Relaxed crystal structures

Cu2GaAlTe4 (I-4), relaxed in HSEsol:
{"group": "I-4", "cell": {"a": 6, "c": 11.889}, "sites": [["Cu", "2a", 0, 0, 0], ["Cu", "2c", 0, 0.5, 0.25], ["Ga", "2b", 0, 0, 0.5], ["Al", "2d", 0, 0.5, 0.75], ["Te", "8g", 0.2423, 0.2501, 0.1252]]}

Ag2CuTaTe4 (P-42m), relaxed in HSEsol:
{"group": "P-42m", "cell": {"a": 6.32, "c": 5.996}, "sites": [["Ag", "2e", 0.5, 0, 0], ["Cu", "1b", 0.5, 0.5, 0.5], ["Ta", "1d", 0.5, 0.5, 0], ["Te", "4n", 0.2618, 0.2618, 0.2634]]}

BaAg2GeTe4 (I222), relaxed in HSEsol:
{"group": "I222", "cell": {"a": 7.456, "b": 7.806, "c": 8.659}, "sites": [["Ag", "4i", 0, 0, 0.3168], ["Ba", "2b", 0.5, 0, 0], ["Ge", "2d", 0, 0.5, 0], ["Te", "8k", 0.1995, 0.3067, 0.1676]]}

Ag2CdGeTe4 (I-4), relaxed in HSEsol:
{"group": "I-4", "cell": {"a": 6.347, "c": 12.36}, "sites": [["Ag", "2a", 0, 0, 0], ["Ag", "2c", 0, 0.5, 0.25], ["Cd", "2b", 0, 0, 0.5], ["Ge", "2d", 0, 0.5, 0.75], ["Te", "8g", 0.233, 0.2592, 0.8697]]}

Ag2CuSbTe4 (I-42m), relaxed in HSEsol:
{"group": "I-42m", "cell": {"a": 6.154, "c": 12.784}, "sites": [["Ag", "4d", 0, 0.5, 0.25], ["Cu", "2a", 0, 0, 0], ["Sb", "2b", 0, 0, 0.5], ["Te", "8i", 0.2377, 0.2377, 0.1214]]}
